Relaxed surfaces of Mn2As2LaNdTe2 (P21/m)

Miller indices refer to the conventional cell with roughly a = 9.0 Å, b = 4.2 Å, c = 11.5 Å, beta = 90.1°. A slab's termination, or an adsorbate's site, needn't be the most stable one. Unless it was free, the lattice is the bulk crystal's, which may come from another functional.

A (001) slab (4 As, 2 La, 4 Mn, 2 Nd and 4 Te atoms), relaxed in r2SCAN+rVV10:
16
Lattice="4.1791 0 0 0 8.9569 0 0 0 24.764" pbc="T T F"
Te 1.045 1.161 7.745
Te 1.045 5.553 7.722
Nd 3.134 3.36 8.817
La 3.134 7.831 8.782
As 1.045 3.367 11.013
As 1.045 7.83 11.028
Mn 1.045 1.123 12.255
Mn 1.045 5.598 12.274
Mn 3.134 3.362 12.492
Mn 3.134 7.837 12.508
As 3.134 1.127 13.736
As 3.134 5.591 13.751
Nd 1.045 5.594 15.946
La 1.045 1.124 15.982
Te 3.134 3.403 17.042
Te 3.134 7.795 17.02
